Relaxed structures from a DFT study of an adlayer of MoCp on Si-terminated hexagonal MoSi2(10-11)

They can include metastable forms and reference structures, such as a clean host or a free molecule. Learned potentials proposed many of the starting structures, and made any amorphous part.

A slab (C15H15Mo21Si42), relaxed in rev-vdW-DF2 with the first 27 atoms held:
93
Lattice="10.3614 0 0 -1.1248 10.3002 0 0 0 27.5" pbc="T T F"
Si 4.466 0.665 6
Si 9.451 2.389 6.018
Si 7.545 4.098 6
Si 2.169 5.822 6.018
Si 0.262 7.532 6
Si 5.248 9.255 6.018
Si 1.502 1.751 6.596
Si 4.58 5.184 6.596
Si 7.659 8.617 6.596
Si 7.383 1.099 7.139
Mo 5.476 2.832 7.148
Si 0.1 4.532 7.139
Mo 8.555 6.265 7.148
Si 3.179 7.965 7.139
Mo 1.273 9.699 7.148
Mo 9.818 0.487 7.717
Mo 2.536 3.92 7.717
Mo 5.614 7.354 7.717
Si 3.408 1.566 8.296
Mo 8.417 3.292 8.287
Si 6.487 4.999 8.296
Mo 1.134 6.726 8.287
Si -0.796 8.433 8.296
Mo 4.213 10.159 8.287
Si 0.491 2.657 8.839
Si 3.57 6.09 8.839
Si 6.649 9.524 8.839
Si 1.384 0.373 9.358
Si 6.392 2.117 9.402
Si 4.492 3.795 9.358
Si 9.408 5.519 9.419
Si 7.546 7.226 9.375
Si 2.153 8.985 9.414
Si 1.406 4.923 10.043
Si 8.779 1.475 10.063
Si 4.525 8.316 10.097
Mo 2.361 2.565 10.449
Mo 8.476 9.4 10.498
Si 4.282 0.808 10.572
Mo 5.428 5.961 10.619
Si 0.093 7.651 10.585
Si 7.349 4.288 10.707
Mo 6.707 0.185 11.115
Mo 2.492 7.08 11.132
Mo 9.809 3.579 11.157
Mo 5.248 2.952 11.588
Si 3.276 4.689 11.609
Mo 8.389 6.536 11.629
Mo 1.064 9.949 11.596
Si 6.46 8.151 11.74
Si 0.299 1.253 11.828
Si 7.678 2.361 12.205
Si 3.469 9.352 12.324
Si 0.411 5.801 12.357
Si 3.16 1.716 12.748
Si -0.857 8.644 12.729
Si 8.596 0.017 12.842
Si 1.468 3.46 12.806
Si 4.131 7.098 13.086
Si 4.927 4.748 13.291
Mo 6.561 6.546 13.743
Mo 2.404 5.514 13.91
Mo 5.447 9.174 13.92
H 8.67 4.353 14.129
H 4.734 1.256 14.588
C 8.131 5.08 14.735
H 9.484 6.859 14.724
H 7.359 1.727 14.862
C 8.553 6.408 15.04
C 5.441 0.605 15.098
C 6.827 0.851 15.231
H 6.36 3.913 15.437
C 6.889 4.863 15.393
H -0.049 4.963 15.69
C 4.02 9.663 15.731
C 1.002 5.207 15.765
C 1.573 6.52 15.833
C 7.568 7.02 15.849
H 1.036 7.465 15.799
H 3.029 9.221 15.806
H 1.938 3.174 15.874
C 2.05 4.255 15.881
C 6.28 10.061 15.946
C 3.275 4.962 16.022
C 2.982 6.362 15.998
C 6.524 6.072 16.053
H 3.706 7.159 16.099
H 4.244 4.503 16.188
H 7.329 9.988 16.22
H 7.641 8.006 16.285
C 5.236 9.147 16.271
H 5.634 6.213 16.655
H 5.345 8.253 16.873

A slab (C20H20Mo22Si42), relaxed in rev-vdW-DF2 with the first 27 atoms held:
104
Lattice="10.3614 0 0 -1.1248 10.3002 0 0 0 27.5" pbc="T T F"
Si 4.466 0.665 6
Si 9.451 2.389 6.018
Si 7.545 4.098 6
Si 2.169 5.822 6.018
Si 0.262 7.532 6
Si 5.248 9.255 6.018
Si 1.502 1.751 6.596
Si 4.58 5.184 6.596
Si 7.659 8.617 6.596
Si 7.383 1.099 7.139
Mo 5.476 2.832 7.148
Si 0.1 4.532 7.139
Mo 8.555 6.265 7.148
Si 3.179 7.965 7.139
Mo 1.273 9.699 7.148
Mo 9.818 0.487 7.717
Mo 2.536 3.92 7.717
Mo 5.614 7.354 7.717
Si 3.408 1.566 8.296
Mo 8.417 3.292 8.287
Si 6.487 4.999 8.296
Mo 1.134 6.726 8.287
Si -0.796 8.433 8.296
Mo 4.213 10.159 8.287
Si 0.491 2.657 8.839
Si 3.57 6.09 8.839
Si 6.649 9.524 8.839
Si 1.409 0.326 9.311
Si 6.345 2.113 9.411
Si 4.46 3.812 9.39
Si 9.406 5.572 9.41
Si 7.523 7.258 9.366
Si 2.198 8.919 9.41
Si 8.739 1.507 10.11
Si 1.419 4.897 10.057
Si 4.592 8.384 10.172
Mo 2.335 2.495 10.437
Si 7.324 4.228 10.546
Mo 8.47 9.446 10.507
Si 4.292 0.803 10.577
Si 0.108 7.656 10.582
Mo 5.409 5.967 10.677
Mo 9.73 3.675 11.11
Mo 6.738 0.271 11.233
Mo 2.539 6.994 11.214
Mo 1.066 9.843 11.518
Si 0.431 1.321 11.604
Mo 5.225 3.041 11.602
Mo 8.371 6.51 11.575
Si 3.093 4.438 11.714
Si 6.623 8.182 11.978
Si 0.357 5.824 12.293
Si 7.632 2.596 12.406
Si 3.38 9.498 12.41
Si -0.869 8.567 12.746
Si 2.909 1.609 12.818
Si 4.542 7.423 12.934
Si 8.732 0.052 12.965
Si 6.546 4.995 12.956
Si 10.009 2.524 13.518
Mo 4.206 5.248 13.598
Mo 8.952 4.612 13.802
Mo 5.415 9.537 13.823
Mo 0.728 0.465 14.062
H 1.478 5.778 14.584
H 2.321 3.239 14.772
C 2.41 5.456 15.033
H 5.233 1.547 15.069
C 2.868 4.112 15.114
H 7.459 6.881 15.109
H 7.901 1.477 15.261
H -0.201 6.91 15.347
H 1.445 8.747 15.262
C 8.092 6.05 15.423
C 5.813 0.71 15.451
C 7.232 0.659 15.508
C 9.509 6.064 15.538
C 3.42 6.31 15.54
H 3.329 1.053 15.571
H 3.346 7.386 15.623
C 0.834 9.571 15.623
C 2.346 0.638 15.745
C 4.182 4.136 15.671
H 6.633 4.355 15.725
C 7.651 4.716 15.723
C 4.19 9.726 15.837
H 4.798 3.273 15.903
C -0.422 4.76 15.923
C 4.515 5.498 15.941
C 6.479 9.634 15.92
C 8.79 3.934 16.04
C -0.539 9.476 16.01
H 3.153 9.454 15.954
H 0.598 4.471 16.143
H 9.252 8.557 16.071
C 5.301 8.893 16.136
H 7.478 9.251 16.054
C 1.212 1.378 16.183
C 0.131 0.475 16.362
H 1.199 2.436 16.419
H 8.781 2.9 16.367
H 5.432 5.848 16.402
H 5.261 7.872 16.493
H 9.516 0.731 16.756

A slab (C20H20Mo22Si42), relaxed in rev-vdW-DF2 with the first 27 atoms held:
104
Lattice="10.3614 0 0 -1.1248 10.3002 0 0 0 27.5" pbc="T T F"
Si 4.466 0.665 6
Si 9.451 2.389 6.018
Si 7.545 4.098 6
Si 2.169 5.822 6.018
Si 0.262 7.532 6
Si 5.248 9.255 6.018
Si 1.502 1.751 6.596
Si 4.58 5.184 6.596
Si 7.659 8.617 6.596
Si 7.383 1.099 7.139
Mo 5.476 2.832 7.148
Si 0.1 4.532 7.139
Mo 8.555 6.265 7.148
Si 3.179 7.965 7.139
Mo 1.273 9.699 7.148
Mo 9.818 0.487 7.717
Mo 2.536 3.92 7.717
Mo 5.614 7.354 7.717
Si 3.408 1.566 8.296
Mo 8.417 3.292 8.287
Si 6.487 4.999 8.296
Mo 1.134 6.726 8.287
Si -0.796 8.433 8.296
Mo 4.213 10.159 8.287
Si 0.491 2.657 8.839
Si 3.57 6.09 8.839
Si 6.649 9.524 8.839
Si 1.378 0.385 9.342
Si 6.402 2.097 9.376
Si 4.476 3.806 9.352
Si 9.408 5.512 9.393
Si 7.528 7.224 9.397
Si 2.155 8.97 9.377
Si 8.799 1.508 10.117
Si 1.438 4.906 10.112
Si 4.537 8.309 10.068
Si 4.27 0.772 10.478
Si 0.076 7.594 10.457
Mo 8.514 9.393 10.544
Mo 2.335 2.556 10.61
Si 7.321 4.237 10.649
Mo 5.42 5.964 10.636
Mo 6.689 0.196 11.099
Mo 2.475 7.101 11.084
Mo 9.762 3.703 11.165
Mo 5.241 2.908 11.498
Mo 1.101 9.867 11.519
Si 3.326 4.754 11.725
Mo 8.357 6.511 11.658
Si 6.39 8.22 11.738
Si 0.395 1.205 11.987
Si 7.585 2.446 12.322
Si 3.481 9.335 12.271
Si 0.431 5.941 12.447
Si 8.645 0.183 12.666
Si 3.361 1.382 12.738
Si -0.584 8.369 12.653
Si 1.016 3.362 13.109
Si 5.523 4.592 13.137
Si 4.014 6.87 13.154
Mo 6.439 6.707 13.635
Mo 1.834 7.979 13.736
Mo 9.365 2.096 13.929
Mo 3.371 3.444 13.885
H 8.089 9.043 14.612
H 1.848 0.272 14.721
H 6.945 3.513 14.959
H 9.143 6.559 15.034
C 7.581 8.183 15.047
C 1.195 9.691 15.147
H 6.931 0.844 15.177
H 3.387 10.156 15.16
C 8.134 6.887 15.267
C 7.748 2.916 15.372
H 5.539 9.024 15.421
C 2.579 9.463 15.371
C 7.745 1.495 15.488
C 6.223 8.182 15.469
H -0.586 8.446 15.646
C 0.486 8.524 15.564
H 3.253 5.818 15.679
H 1.141 4.194 15.826
C 3.298 4.748 15.819
C 2.661 2.541 15.942
C 8.995 3.397 15.867
C 2.179 3.88 15.852
C 4.477 3.95 15.898
H 9.306 4.437 15.923
C 7.118 6.099 15.863
C 2.723 8.146 15.895
H 2.061 1.647 16.015
C 4.084 2.587 15.97
H 5.487 4.319 15.978
C 5.951 6.888 15.991
C 1.432 7.557 16.011
C 8.994 1.099 16.06
H 4.759 1.743 16.069
H 7.243 5.091 16.235
H 3.657 7.718 16.227
H 9.292 0.088 16.321
C 9.752 2.271 16.306
H 1.201 6.583 16.434
H 5.036 6.543 16.455
H 0.347 2.304 16.811

A slab (C20H20Mo22Si42), relaxed in rev-vdW-DF2 with the first 27 atoms held:
104
Lattice="10.3614 0 0 -1.1248 10.3002 0 0 0 27.5" pbc="T T F"
Si 4.466 0.665 6
Si 9.451 2.389 6.018
Si 7.545 4.098 6
Si 2.169 5.822 6.018
Si 0.262 7.532 6
Si 5.248 9.255 6.018
Si 1.502 1.751 6.596
Si 4.58 5.184 6.596
Si 7.659 8.617 6.596
Si 7.383 1.099 7.139
Mo 5.476 2.832 7.148
Si 0.1 4.532 7.139
Mo 8.555 6.265 7.148
Si 3.179 7.965 7.139
Mo 1.273 9.699 7.148
Mo 9.818 0.487 7.717
Mo 2.536 3.92 7.717
Mo 5.614 7.354 7.717
Si 3.408 1.566 8.296
Mo 8.417 3.292 8.287
Si 6.487 4.999 8.296
Mo 1.134 6.726 8.287
Si -0.796 8.433 8.296
Mo 4.213 10.159 8.287
Si 0.491 2.657 8.839
Si 3.57 6.09 8.839
Si 6.649 9.524 8.839
Si 1.378 0.385 9.342
Si 6.402 2.098 9.376
Si 4.477 3.806 9.352
Si 9.408 5.513 9.393
Si 7.528 7.224 9.398
Si 2.156 8.97 9.377
Si 8.799 1.508 10.117
Si 1.438 4.907 10.111
Si 4.538 8.309 10.067
Si 4.271 0.773 10.478
Si 0.076 7.594 10.457
Mo 8.514 9.393 10.544
Mo 2.336 2.557 10.61
Si 7.322 4.238 10.649
Mo 5.42 5.965 10.636
Mo 6.69 0.196 11.099
Mo 2.475 7.101 11.084
Mo 9.763 3.704 11.164
Mo 5.242 2.91 11.498
Mo 1.103 9.868 11.519
Si 3.327 4.754 11.724
Mo 8.357 6.512 11.66
Si 6.389 8.22 11.739
Si 0.397 1.207 11.988
Si 7.586 2.445 12.32
Si 3.483 9.336 12.271
Si 0.431 5.941 12.447
Si 8.645 0.185 12.665
Si 3.364 1.386 12.737
Si -0.582 8.371 12.652
Si 1.018 3.365 13.11
Si 5.524 4.595 13.137
Si 4.013 6.864 13.156
Mo 6.441 6.71 13.637
Mo 1.835 7.982 13.734
Mo 9.367 2.1 13.927
Mo 3.373 3.449 13.887
H 8.092 9.05 14.602
H 1.856 0.278 14.719
H 6.985 3.575 14.944
H 9.145 6.567 15.036
C 7.584 8.192 15.041
C 1.2 9.696 15.145
H 6.902 0.905 15.164
H 3.394 10.155 15.158
C 8.137 6.897 15.268
C 7.767 2.957 15.364
H 5.545 9.039 15.414
C 2.583 9.464 15.368
C 7.729 1.536 15.48
C 6.228 8.196 15.466
H -0.584 8.456 15.645
C 0.488 8.531 15.562
H 3.258 5.819 15.69
H 1.151 4.188 15.842
C 3.306 4.748 15.825
C 2.675 2.54 15.947
C 9.022 3.409 15.865
C 2.189 3.878 15.862
C 4.488 3.953 15.896
H 9.354 4.441 15.924
C 7.121 6.115 15.872
C 2.725 8.148 15.893
H 2.077 1.645 16.022
C 4.099 2.589 15.967
H 5.497 4.324 15.972
C 5.955 6.905 15.997
C 1.431 7.562 16.009
C 8.966 1.112 16.057
H 4.775 1.746 16.061
H 3.658 7.717 16.223
H 9.238 0.093 16.318
C 9.752 2.264 16.305
H 7.247 5.11 16.253
H 1.199 6.588 16.432
H 5.042 6.563 16.466
H 0.347 2.272 16.81

A slab (C20H20Mo22Si42), relaxed in rev-vdW-DF2 with the first 27 atoms held:
104
Lattice="10.3614 0 0 -1.1248 10.3002 0 0 0 27.5" pbc="T T F"
Si 4.466 0.665 6
Si 9.451 2.389 6.018
Si 7.545 4.098 6
Si 2.169 5.822 6.018
Si 0.262 7.532 6
Si 5.248 9.255 6.018
Si 1.502 1.751 6.596
Si 4.58 5.184 6.596
Si 7.659 8.617 6.596
Si 7.383 1.099 7.139
Mo 5.476 2.832 7.148
Si 0.1 4.532 7.139
Mo 8.555 6.265 7.148
Si 3.179 7.965 7.139
Mo 1.273 9.699 7.148
Mo 9.818 0.487 7.717
Mo 2.536 3.92 7.717
Mo 5.614 7.354 7.717
Si 3.408 1.566 8.296
Mo 8.417 3.292 8.287
Si 6.487 4.999 8.296
Mo 1.134 6.726 8.287
Si -0.796 8.433 8.296
Mo 4.213 10.159 8.287
Si 0.491 2.657 8.839
Si 3.57 6.09 8.839
Si 6.649 9.524 8.839
Si 1.419 0.353 9.325
Si 6.367 2.124 9.416
Si 4.485 3.803 9.373
Si 9.403 5.532 9.424
Si 7.539 7.221 9.384
Si 2.174 8.976 9.395
Si 8.73 1.469 10.031
Si 1.408 4.9 10.02
Si 4.545 8.328 10.079
Mo 2.349 2.555 10.479
Mo 8.475 9.399 10.509
Si 4.301 0.812 10.582
Mo 5.411 5.978 10.608
Si 0.082 7.679 10.583
Si 7.317 4.321 10.75
Mo 6.734 0.182 11.138
Mo 9.768 3.597 11.145
Mo 2.489 7.069 11.075
Si 0.311 1.259 11.523
Mo 5.209 2.989 11.632
Si 3.237 4.685 11.648
Mo 8.387 6.554 11.642
Mo 1.08 9.918 11.563
Si 6.471 8.143 11.778
Si 7.64 2.353 12.192
Si 0.414 5.799 12.25
Si 3.471 9.319 12.307
Si 3.087 1.631 12.785
Si -0.807 8.758 12.784
Si 8.646 0.009 12.93
Si 1.343 3.449 12.938
Si 4.164 7.018 12.941
Si 4.678 4.629 13.507
Mo 6.49 6.384 13.71
Mo 2.319 5.593 13.891
Mo 5.43 9.139 13.912
Mo 0.569 1.135 13.957
H 5.612 1.716 14.254
H 9.385 5.588 14.289
H 7.562 3.669 14.529
C 8.444 5.699 14.808
C 5.878 0.875 14.891
H 0.06 7.348 14.923
H 2.509 8.356 14.899
C 7.487 4.664 14.963
H 2.808 10.135 15.132
H 8.043 1.185 15.219
C 0.94 6.846 15.309
C 2.242 7.397 15.316
C 3.868 10.159 15.34
C 7.169 0.575 15.391
C 7.952 6.852 15.485
H 8.436 7.821 15.534
H 3.095 1.499 15.715
C 1.395 0.022 15.849
C 2.034 1.291 15.793
C 6.413 5.161 15.763
H 0.748 9.35 15.821
C 1.027 2.289 15.895
H 1.215 3.345 15.854
C 1.007 5.541 15.877
C 3.126 6.431 15.885
C -0.007 0.255 16.013
H 4.196 6.537 15.997
C 10.127 1.663 16.074
H 5.567 4.58 16.127
H 0.149 4.901 16.052
C 6.697 6.517 16.072
C 4.608 9.242 16.14
H 8.481 9.779 16.098
C 2.363 5.285 16.239
C 5.96 9.675 16.157
H 9.198 2.186 16.278
H 2.751 4.398 16.732
H 6.094 7.16 16.7
H 4.195 8.415 16.701
H 6.758 9.21 16.727

A slab (C25H25Mo23Si42), relaxed in rev-vdW-DF2 with the first 27 atoms held:
115
Lattice="10.3614 0 0 -1.1248 10.3002 0 0 0 27.5" pbc="T T F"
Si 4.466 0.665 6
Si 9.451 2.389 6.018
Si 7.545 4.098 6
Si 2.169 5.822 6.018
Si 0.262 7.532 6
Si 5.248 9.255 6.018
Si 1.502 1.751 6.596
Si 4.58 5.184 6.596
Si 7.659 8.617 6.596
Si 7.383 1.099 7.139
Mo 5.476 2.832 7.148
Si 0.1 4.532 7.139
Mo 8.555 6.265 7.148
Si 3.179 7.965 7.139
Mo 1.273 9.699 7.148
Mo 9.818 0.487 7.717
Mo 2.536 3.92 7.717
Mo 5.614 7.354 7.717
Si 3.408 1.566 8.296
Mo 8.417 3.292 8.287
Si 6.487 4.999 8.296
Mo 1.134 6.726 8.287
Si -0.796 8.433 8.296
Mo 4.213 10.159 8.287
Si 0.491 2.657 8.839
Si 3.57 6.09 8.839
Si 6.649 9.524 8.839
Si 4.478 3.797 9.333
Si 1.397 0.355 9.355
Si 6.36 2.099 9.392
Si 9.441 5.551 9.404
Si 7.556 7.233 9.373
Si 2.153 8.959 9.405
Si 8.714 1.453 10.063
Si 1.454 4.917 10.052
Si 4.503 8.342 10.07
Mo 2.327 2.558 10.51
Mo 5.407 5.964 10.527
Si 4.303 0.794 10.598
Si 7.342 4.233 10.574
Mo 8.527 9.399 10.588
Si 0.045 7.695 10.71
Mo 6.704 0.187 11.119
Mo 9.778 3.609 11.112
Mo 2.486 7.074 11.113
Si 0.314 1.329 11.598
Mo 5.26 3.042 11.55
Mo 8.298 6.395 11.596
Mo 1.112 9.992 11.638
Si 3.379 4.726 11.7
Si 6.344 8.053 11.712
Si 0.364 5.733 12.196
Si 7.681 2.492 12.302
Si 3.528 9.279 12.398
Si 3.312 1.78 12.767
Si 1.324 3.466 12.946
Si 6.141 5.053 12.881
Si 8.357 0.218 12.963
Si 4.345 6.914 12.983
Si 8.144 8.236 13.28
Mo -0.725 10.213 13.623
H 0.374 8.028 13.659
Mo 9.717 2.181 13.929
Mo 2.24 5.743 13.893
Mo 5.599 8.973 13.987
Mo 3.985 3.845 14.122
C 0.8 7.443 14.474
H 8.525 4.286 14.562
H 5.991 1.887 14.757
H 9.658 5.831 14.767
H 2.686 8.535 14.829
H 1.19 9.981 14.887
C 0.256 6.253 15.032
H 7.797 1.761 15.125
C 2.043 7.701 15.081
H 1.509 2.165 15.191
C 5.347 2.512 15.364
C 8.675 3.787 15.532
C 0.331 10.236 15.537
H 3.582 1.165 15.615
C 1.019 1.33 15.7
C 4.027 2.145 15.743
H 6.515 4.392 15.741
H 7.613 7.325 15.703
C 8.251 2.459 15.838
C 5.581 3.847 15.801
H 5.038 6.637 15.811
C 6.78 8.021 15.784
C 5.411 7.649 15.901
C 6.861 9.44 15.945
C 1.183 5.767 15.997
C 2.279 6.671 16.042
H 7.777 10.024 15.959
C 4.658 8.834 16.164
C 5.55 9.934 16.182
H 6.396 0.652 16.418
C 3.435 3.26 16.404
C 4.394 4.295 16.449
H 3.608 8.907 16.419
H 1.041 4.877 16.601
H 3.104 6.635 16.74
H 2.446 3.281 16.848
C 8.81 4.466 16.782
C 0.026 9.557 16.755
H 9.062 5.515 16.919
H 0.207 8.501 16.947
C 0.533 1.435 17.026
H 4.291 5.226 16.99
C 8.157 2.331 17.239
H 0.184 2.357 17.484
C 0.584 0.175 17.646
H 7.901 1.429 17.789
C 8.47 3.579 17.812
H -0.907 10.244 18.645
H 8.482 3.806 18.877

A slab (C25H25Mo23Si42), relaxed in rev-vdW-DF2 with the first 27 atoms held:
115
Lattice="10.3614 0 0 -1.1248 10.3002 0 0 0 27.5" pbc="T T F"
Si 4.466 0.665 6
Si 9.451 2.389 6.018
Si 7.545 4.098 6
Si 2.169 5.822 6.018
Si 0.262 7.532 6
Si 5.248 9.255 6.018
Si 1.502 1.751 6.596
Si 4.58 5.184 6.596
Si 7.659 8.617 6.596
Si 7.383 1.099 7.139
Mo 5.476 2.832 7.148
Si 0.1 4.532 7.139
Mo 8.555 6.265 7.148
Si 3.179 7.965 7.139
Mo 1.273 9.699 7.148
Mo 9.818 0.487 7.717
Mo 2.536 3.92 7.717
Mo 5.614 7.354 7.717
Si 3.408 1.566 8.296
Mo 8.417 3.292 8.287
Si 6.487 4.999 8.296
Mo 1.134 6.726 8.287
Si -0.796 8.433 8.296
Mo 4.213 10.159 8.287
Si 0.491 2.657 8.839
Si 3.57 6.09 8.839
Si 6.649 9.524 8.839
Si 1.397 0.352 9.382
Si 6.355 2.089 9.393
Si 4.48 3.799 9.352
Si 9.433 5.542 9.4
Si 7.541 7.228 9.384
Si 2.189 8.957 9.403
Si 8.715 1.467 10.063
Si 1.456 4.913 10.066
Si 4.562 8.339 10.122
Mo 2.332 2.555 10.516
Mo 5.414 5.972 10.527
Mo 8.5 9.417 10.508
Si 4.298 0.788 10.603
Si 7.345 4.227 10.621
Si 0.073 7.672 10.587
Mo 9.798 3.616 11.086
Mo 2.484 7.065 11.112
Mo 6.71 0.163 11.162
Mo 5.266 3.029 11.573
Mo 8.355 6.433 11.602
Si 0.295 1.318 11.675
Si 3.395 4.733 11.721
Mo 1.046 9.964 11.726
Si 6.506 8.039 11.906
Si 7.704 2.372 12.274
Si 0.412 5.79 12.257
Si 3.481 9.293 12.376
Si 3.268 1.813 12.761
Si 9.152 8.456 12.783
Si 8.551 0.06 12.938
Si 6.101 5.078 12.879
Si 1.332 3.499 12.97
Si 4.313 6.965 12.953
Mo 9.69 2.204 13.884
Mo 5.504 9.106 13.907
Mo 0.844 0.068 13.976
Mo 2.277 5.803 13.957
Mo 3.95 3.835 14.153
H 0.522 8.209 14.199
H 9.432 5.09 14.273
H 7.218 3.809 14.572
H 6.177 2.029 14.753
H 3.058 8.553 14.79
C 9.339 4.214 14.903
C 1.083 7.586 14.89
C 8.138 3.5 15.046
H 7.926 7.637 14.978
H 3.812 0.963 15.1
C 2.451 7.734 15.152
C 5.395 2.493 15.345
C 7.053 8.16 15.36
C 4.099 1.937 15.475
H 7.722 10.296 15.484
C -0.012 3.521 15.641
C 0.579 6.509 15.644
H 5.583 6.512 15.597
C 6.951 9.558 15.639
H 1.019 3.823 15.71
H -0.463 6.24 15.742
C 5.813 7.567 15.705
C 8.388 2.372 15.872
H 1.518 1.112 15.986
C 5.394 3.763 16.006
C 2.828 6.676 16.033
C 1.644 0.032 16.17
H 7.658 1.661 16.215
C 3.303 2.849 16.231
H 6.236 4.43 16.152
C 4.974 8.59 16.245
C 5.667 9.81 16.187
C 9.752 2.388 16.255
C 1.666 5.932 16.34
H 6.378 0.45 16.538
H 3.795 6.519 16.477
H 2.288 2.689 16.569
C 4.106 3.956 16.569
H 3.998 8.49 16.689
H 2.749 10.247 16.669
H 8.754 9.775 16.789
C -0.545 9.63 16.889
C 1.742 9.907 16.869
H -0.145 1.697 16.953
H 1.609 5.115 17.052
H 3.82 4.767 17.227
C 0.006 8.806 17.847
C 1.423 9 17.849
H -0.556 8.161 18.521
H 2.134 8.5 18.507

A slab (C25H25Mo23Si42), relaxed in rev-vdW-DF2 with the first 27 atoms held:
115
Lattice="10.3614 0 0 -1.1248 10.3002 0 0 0 27.5" pbc="T T F"
Si 4.466 0.665 6
Si 9.451 2.389 6.018
Si 7.545 4.098 6
Si 2.169 5.822 6.018
Si 0.262 7.532 6
Si 5.248 9.255 6.018
Si 1.502 1.751 6.596
Si 4.58 5.184 6.596
Si 7.659 8.617 6.596
Si 7.383 1.099 7.139
Mo 5.476 2.832 7.148
Si 0.1 4.532 7.139
Mo 8.555 6.265 7.148
Si 3.179 7.965 7.139
Mo 1.273 9.699 7.148
Mo 9.818 0.487 7.717
Mo 2.536 3.92 7.717
Mo 5.614 7.354 7.717
Si 3.408 1.566 8.296
Mo 8.417 3.292 8.287
Si 6.487 4.999 8.296
Mo 1.134 6.726 8.287
Si -0.796 8.433 8.296
Mo 4.213 10.159 8.287
Si 0.491 2.657 8.839
Si 3.57 6.09 8.839
Si 6.649 9.524 8.839
Si 1.399 0.36 9.352
Si 6.354 2.094 9.408
Si 4.469 3.8 9.373
Si 9.458 5.533 9.405
Si 7.561 7.236 9.38
Si 2.156 8.961 9.398
Si 8.751 1.445 10.028
Si 1.483 4.907 10.083
Si 4.539 8.333 10.059
Mo 2.347 2.547 10.458
Si 7.368 4.249 10.53
Mo 5.398 5.99 10.53
Si 4.303 0.792 10.568
Mo 8.513 9.401 10.579
Si 0.063 7.684 10.654
Mo 2.521 7.056 11.132
Mo 6.707 0.157 11.161
Mo 9.79 3.57 11.152
Mo 5.272 3.051 11.627
Mo 8.329 6.427 11.633
Mo 1.136 9.928 11.572
Si 0.339 1.222 11.68
Si 3.412 4.71 11.802
Si 6.417 8.102 11.791
Si 7.671 2.451 12.215
Si 0.357 5.783 12.261
Si 3.504 9.205 12.286
Si 3.214 1.654 12.667
Si 6.324 5.062 12.711
Si 8.645 0.208 12.787
Si 1.235 3.417 12.878
Si 4.323 6.902 13.121
Si 8.59 8.247 13.234
Mo 2.244 5.674 13.896
H 5.318 1.669 13.998
Mo 5.447 9.289 14.05
Mo 3.198 3.404 14.291
Mo 6.645 6.866 14.338
H 1.504 0.031 14.361
H 1.519 8.474 14.44
C 5.604 0.927 14.745
H -0.501 6.745 14.708
H -0.091 2.138 14.813
H 6.354 3.866 15.033
C 1.556 7.555 15.019
H 2.628 10.011 15.047
H 8.843 4.856 15.09
C 0.496 6.607 15.108
Mo 7.856 9.721 15.061
C 0.818 0.123 15.203
H 7.575 1.738 15.324
C 3.671 10.181 15.281
C 6.872 0.911 15.398
C -0.032 1.245 15.433
C 6.645 4.821 15.462
C 7.979 5.321 15.556
H 2.812 1.584 15.734
C 2.684 7.003 15.692
H 3.666 7.441 15.751
C 0.962 5.489 15.854
H 0.398 4.599 16.114
C 5.782 5.728 16.146
C 2.319 5.729 16.215
C 4.452 9.47 16.225
H 4.72 5.589 16.278
C 7.941 6.527 16.304
C -0.495 9.493 16.279
C 5.738 10.091 16.314
C 2.988 2.472 16.365
H 5.252 2.617 16.388
H 0.048 8.567 16.424
C 9.626 1.003 16.644
H 8.794 7.127 16.591
C 6.581 6.784 16.665
C 4.301 2.853 16.851
H 2.918 5.088 16.856
H 4.109 8.709 16.915
H 8.894 1.668 17.098
H 6.402 9.911 17.156
C 8.905 10.037 17.163
H 6.232 7.602 17.286
H 0.988 2.64 17.385
C 2.059 2.815 17.413
C 4.143 3.464 18.09
H 8.552 9.575 18.084
C 2.759 3.42 18.445
H 4.945 3.888 18.694
H 2.326 3.825 19.358
